Relaxed structures: amorphous Co72B20Y8

A learned potential made each cell by melting and quenching, and DFT then relaxed it at 0 K.

A cell of the glass, with its volume free (20 B, 72 Co and 8 Y atoms), relaxed in r2SCAN:
100
Lattice="10.4137 0 0 0 10.4137 0 0 0 10.4137" pbc="T T T"
Co 8.14 8.223 0.035
B 8.195 1.176 0.181
Co 8.428 3.15 0.195
Y 9.047 5.742 0.24
B 10.271 8.179 0.259
Co 2.331 5.604 0.516
Co 0.981 0.91 0.923
Co 5.043 0.442 0.953
Co 6.467 4.403 1.039
Co 3.954 7.353 1.19
Co 4.686 2.783 1.313
Co 6.167 8.597 1.258
B 0.514 9.393 1.321
B 5.612 6.222 1.472
Co 1.298 7.461 1.532
Y 0.944 3.59 1.553
Co 2.54 9.743 1.705
Co 8.068 10.078 1.745
Co 9.309 1.65 1.88
Co 6.928 1.948 1.861
Co 4.17 4.902 2.289
Co 7.481 6.702 2.259
Co 9.429 8.183 2.259
Co 2.781 1.675 2.368
B 6.259 0.06 2.556
Co 8.221 3.969 2.585
B 2.946 8.051 2.715
Co 4.558 9.32 2.727
B 6.193 5.29 2.919
Co 0.385 0.217 3.065
B 4.023 3.205 3.294
Co 2.452 6.181 3.315
Co 5.243 7.088 3.288
Co 4.934 1.346 3.417
Co 6.098 3.422 3.518
Co 6.944 8.913 3.598
Co 9.914 2.809 3.7
Co 1.266 8.483 3.81
Co 7.525 1 3.972
Co 2.149 3.89 3.982
Y 10.102 5.857 3.972
B 8.093 7.416 3.994
Co 2.803 10.319 4.069
Co 9.247 9.187 4.33
B 3.342 2.194 4.491
Co 1.353 1.692 4.623
Co 7.225 5.647 4.632
Co 3.596 8.11 4.586
Co 5.225 9.953 4.826
Co 8.133 3.338 5.034
Co 9.483 1.057 5.229
B 1.972 7.073 5.199
B 0.63 10.034 5.23
Y 4.391 5.285 5.31
Co 5.868 7.731 5.531
Co 10.411 3.323 5.901
Co 7.427 9.851 5.917
Co 1.431 5.238 5.998
Co 8.369 7.543 5.958
Co 0.271 8.009 5.958
Co 3.417 0.941 6.094
Y 5.829 1.988 6.099
Co 2.334 9.182 6.24
Co 2.478 3.178 6.262
B 3.981 7.742 6.449
B 9.544 9.732 6.407
Co 8.611 4.999 6.599
B 6.851 6.331 6.606
Co 1.055 1.01 6.831
Co 4.978 9.462 7.061
Co 2.17 6.964 7.322
B 6.807 8.286 7.281
Co 10.122 6.512 7.568
B 6.678 10.101 7.837
Y 8.712 1.507 7.919
Co 5.223 7.005 7.866
B 3.468 8.434 7.997
Co 8.466 9.142 8.046
Co 0.529 9.238 8.014
Co 3.349 4.738 8.114
Co 3.283 2.285 8.157
Co 2.919 10.354 8.213
Co 7.851 6.849 8.307
Y 6.488 4.411 8.483
Y 0.624 3.956 8.561
Co 5.141 0.787 8.709
Co 1.055 1.162 9.101
B 9.616 7.869 9.075
Co 3.34 7.032 9.401
Co 1.028 6.857 9.475
Co 4.508 9.084 9.79
Co 6.997 10.175 9.86
Co 1.803 9.152 9.978
Co 6.303 2.175 10.07
Co 6.174 6.895 10.087
Co 9.608 10.143 10.149
B 9.889 1.86 10.249
Co 3.086 3.368 10.175
Co 3.137 1.027 10.323
Co 4.524 5.196 10.271

A cell of the glass, with its volume free (20 B, 72 Co and 8 Y atoms), relaxed in r2SCAN:
100
Lattice="10.3629 0 0 0 10.3629 0 0 0 10.3629" pbc="T T T"
Co 9.195 7.378 0.011
Co 8.573 4.905 0.08
B 2.733 8.411 0.095
B 5.327 5.236 0.34
Co 3.675 6.559 0.448
Co 4.608 8.928 0.405
Co 7.599 9.103 0.368
Co 6.052 0.555 0.515
Co 1.155 3.443 0.668
B 2.535 1.869 0.854
Co 3.769 4.132 1.119
Co 7.088 6.449 1.074
Co 1.116 7.624 1.072
B 10.233 4.952 1.345
Co 2.565 10.157 1.266
Co 9.208 3.076 1.359
Co 6.649 4.087 1.404
Co 10.032 9.571 1.359
Co 1.844 5.463 1.644
Co 8.252 0.961 1.736
Co 4.324 1.674 1.729
B 6.403 2.095 1.794
Co 0.51 1.429 1.949
B 4.549 10.057 2.023
Co 8.493 7.911 2.291
Co 5.877 8.38 2.342
Co 5.13 5.882 2.362
B 7.502 9.573 2.407
Co 2.447 2.813 2.624
Co 8.582 4.977 2.665
Co 0.114 6.363 2.899
B 0.079 8.286 2.928
Co 6.114 0.447 3.025
Y 3.064 7.818 3.082
Co 5.255 3.342 3.234
Co 0.482 3.989 3.183
Co 1.273 9.86 3.159
Co 7.628 2.735 3.301
B 9.591 2.358 3.387
Co 3.267 4.804 3.503
Co 7.227 6.479 3.703
B 5.487 7.431 4.11
B 9.061 7.569 4.161
Y 3.538 1.025 4.321
B 9.142 3.849 4.344
Y 9.21 10.276 4.312
Co 0.917 1.853 4.397
Co 7.191 8.711 4.387
B 2.126 3.456 4.604
Co 5.204 5.464 4.615
Co 1.534 5.625 4.69
Co 0.652 7.821 4.872
Co 9.46 5.78 5.019
Co 7.272 4.442 5.099
Co 4.989 9.153 5.097
Co 1.771 9.708 5.444
Y 6.395 1.592 5.563
Co 9.011 2.271 5.58
Co 3.903 3.861 5.62
Co 0.596 3.917 5.886
Co 6.325 7.099 6.016
B 8.976 4.117 6.156
Co 9.004 8.122 6.167
Y 3.436 6.783 6.423
Co 0.339 0.991 6.505
B 3.41 9.442 6.479
Co 2.315 2.42 6.63
Co 7.021 9.205 6.785
Co 5.735 4.837 6.952
Co 0.701 6.319 6.975
B 4.967 8.9 7.073
Co 4.436 0.608 7.232
Co 0.791 8.668 7.292
Co 7.542 3.323 7.375
Co 8.486 0.788 7.592
Co 4.422 2.962 7.719
Co 2.113 4.596 7.732
Y 8.49 6.027 7.747
Co 2.153 0.406 7.852
B 0.07 0.189 8.336
Co 6.217 1.682 8.439
Y 10.138 3.034 8.513
Co 3.476 8.908 8.537
Co 8.954 8.988 8.607
B 0.195 7.395 8.814
Co 5.839 9.79 8.789
Co 2.168 6.927 9.03
Y 5.859 7.202 8.995
Co 4.13 4.909 9.061
Co 6.572 4.407 9.218
B 7.545 0.325 9.398
Co 2.784 2.869 9.357
Co 3.911 0.762 9.717
Co 0.935 9.152 9.657
Co 0.361 5.579 9.77
Co 1.315 1.078 9.91
B 2.288 4.918 9.924
Co 9.399 0.623 10.044
Co 7.662 2.388 10.118
Co 5.181 2.818 10.2

A cell of the glass, with its volume free (20 B, 72 Co and 8 Y atoms), relaxed in r2SCAN:
100
Lattice="10.3832 0 0 0 10.3832 0 0 0 10.3832" pbc="T T T"
Co 8.242 2.632 0.131
Co 9.78 6.383 0.087
B 0.386 2.002 0.447
Co 0.087 3.993 0.411
Co 2.393 0.731 0.564
Co 7.735 7.624 0.617
Co 4.355 2.238 0.749
Y 3.413 4.883 0.708
B 6.368 2.723 0.793
B 0.94 7.645 0.88
Co 5.43 7.427 1.036
Co 9.836 8.925 1.145
Co 4.257 9.646 1.182
Co 2.903 7.645 1.392
B 1.493 9.351 1.4
B 9.491 2.327 1.684
Y 7.936 5.121 1.77
Co 0.963 5.76 1.815
Co 1.961 2.693 1.903
Co 8.39 0.519 1.985
Co 0.39 0.724 2.02
B 3.694 0.98 2.101
B 8.215 8.85 2.212
Co 6.342 9.311 2.168
Co 5.906 1.227 2.253
Co 5.53 3.739 2.372
Co 7.733 2.688 2.667
Co 4.92 5.912 2.707
Co 9.311 7.175 2.807
Co 0.07 3.667 2.881
Co 1.094 7.973 2.965
Co 2.336 10.19 3.063
B 2.778 6.617 3.15
Co 4.383 8.207 3.15
Co 3.838 2.571 3.259
Co 9.623 9.512 3.569
Co 2.709 4.695 3.77
Co 9.523 1.617 3.885
Co 0.35 5.644 4.013
Co 7.41 0.422 4.104
B 2.692 8.421 4.076
B 0.79 0.476 4.201
Co 1.559 2.364 4.29
B 4.653 4.275 4.284
Co 6.541 4.931 4.308
Y 6.903 7.888 4.406
Y 4.638 0.272 4.461
B 8.103 3.507 4.455
Co 6.181 2.614 4.625
Co 8.651 5.658 4.899
Co 4.313 6.34 4.864
Co 1.948 6.789 5.106
Co 9.929 7.608 5.127
B 1.392 4.238 5.185
Co 1.168 9.199 5.186
Co 9.926 3.475 5.281
Co 3.639 2.971 5.568
Co 2.341 0.726 5.845
Co 3.637 8.581 5.796
Co 8.966 9.815 5.762
Co 8.149 1.789 5.915
B 6.773 5.898 6.085
Co 0.082 1.22 6.244
Co 7.784 4.16 6.478
Co 5.166 4.72 6.461
Co 2.736 4.996 6.462
Co 0.114 5.337 6.621
B 3.502 6.845 6.673
Co 5.906 2.603 6.949
Co 1.53 2.923 6.932
Co 5.508 7.138 6.979
Y 6.206 10.042 7.15
B 9.567 3.276 7.201
B 3.345 9.991 7.252
Co 4.009 1.471 7.368
Co 1.477 7.154 7.39
Co 0.996 9.427 7.481
Y 8.368 7.347 7.622
Co 9.262 0.081 7.986
Co 7.958 2.227 8.204
Co 3.678 3.584 8.168
Co 3.547 8.255 8.154
Co 1.941 0.877 8.389
Co 3.82 5.918 8.447
Co 1.524 4.703 8.578
B 0.1 6.191 8.6
Co 10.301 2.258 8.803
Co 9.288 4.539 8.782
Y 6.422 4.821 9.065
Co 5.803 2.044 9.229
Co 5.675 7.796 9.2
Co 10.282 8.31 9.234
Co 4.209 10.27 9.285
B 3.7 1.812 9.352
Co 1.826 6.733 9.713
Co 2.033 2.831 9.817
Co 2.167 9.044 9.855
Co 0.22 0.131 9.993
B 3.811 7.434 10.018
Y 7.295 10.215 10.118

A cell of the glass, with its volume free (20 B, 72 Co and 8 Y atoms), relaxed in r2SCAN:
100
Lattice="10.3927 0 0 0 10.3927 0 0 0 10.3927" pbc="T T T"
Co 5.223 4.254 0.227
B 7.196 5.098 0.225
Co 2.147 7.614 0.299
Co 9.196 1.38 0.398
Co 5.492 1.989 0.4
Co 10.071 6.943 0.485
Co 6.922 8.523 0.669
B 0.505 8.839 0.71
Y 9.87 4.176 0.767
Co 3.453 1.133 0.937
Co 5.844 6.44 0.875
Co 4.232 8.091 1.148
B 7.33 1.668 1.172
Co 3.515 5.574 1.206
B 1.351 6.031 1.337
B 2.156 2.555 1.544
Co 7.276 3.574 1.473
Co 5.191 10.071 1.74
Co 8.011 6.304 1.875
Co 2.296 9.418 1.871
Co 10.324 0.007 1.952
B 0.881 7.714 2.009
B 1.803 0.933 2.057
Co 4.032 3.244 2.105
Co 9.126 8.341 2.221
Co 7.698 10.311 2.181
Co 1.776 4.345 2.295
Co 0.503 2.309 2.609
Co 8.666 2.012 2.729
Co 5.934 1.731 2.794
Co 5.835 4.605 2.789
Co 10.369 6.059 2.959
Co 4.835 6.667 3.041
Co 2.437 6.762 2.951
Co 6.608 8.244 3.026
B 3.648 4.934 3.215
Co 3.595 1.179 3.34
B 10.373 4.089 3.462
Co 8.383 4.685 3.548
B 6.85 6.257 3.547
B 6.128 10.175 3.579
Co 0.742 8.591 3.781
Co 1.29 0.495 3.982
Co 9.226 10.265 4.124
B 7.408 0.83 4.221
Co 7.163 2.878 4.331
Y 3.717 8.981 4.341
Co 4.77 3.33 4.499
Co 9.691 2.509 4.757
Y 2.096 3.531 4.922
Y 8.769 7.396 5.031
Co 6.393 5.088 5.142
Co 3.748 5.941 5.061
Co 1.403 6.723 5.052
Co 5.355 0.995 5.184
Co 5.837 7.357 5.156
Co 10.208 5.014 5.404
Co 6.885 9.548 5.447
Co 2.907 1.012 5.661
Co 8.251 1.274 6.14
Co 8.305 3.882 6.096
B 4.207 2.443 6.405
Y 0.469 9.999 6.437
Co 6.259 2.721 6.475
Co 4.632 4.427 6.75
Co 2.465 7.868 6.716
B 3.097 9.725 6.896
B 8.23 9.779 6.944
B 6.683 4.729 7.093
Co 5.085 9.041 7.065
Co 0.405 6.527 7.241
Co 4.5 6.758 7.186
Co 2.471 5.377 7.271
Co 6.818 7.112 7.274
Co 6.477 0.616 7.642
Co 8.551 5.605 7.571
Co 4.109 0.779 7.681
Y 0.266 3.374 7.72
Co 2.861 2.893 7.874
Co 9.043 8.085 7.929
B 2.188 7.035 8.501
Co 8.989 0.382 8.551
Co 5.127 2.857 8.557
B 3.882 4.502 8.62
Co 7.127 9.041 8.607
Co 5.996 5.422 8.79
Co 3.263 8.769 8.768
Y 7.668 2.982 8.975
B 9.851 6.127 9.035
Co 0.615 8.234 9.014
Co 5.424 7.799 9.325
B 3.805 1.669 9.446
Co 3.761 6.244 9.468
Co 1.377 5.55 9.612
Y 1.41 0.556 9.741
Co 7.922 6.708 9.727
Co 4.868 10.181 9.717
Co 7.086 0.32 10.168
Co 2.915 3.457 10.222
Co 9.078 9.271 10.35
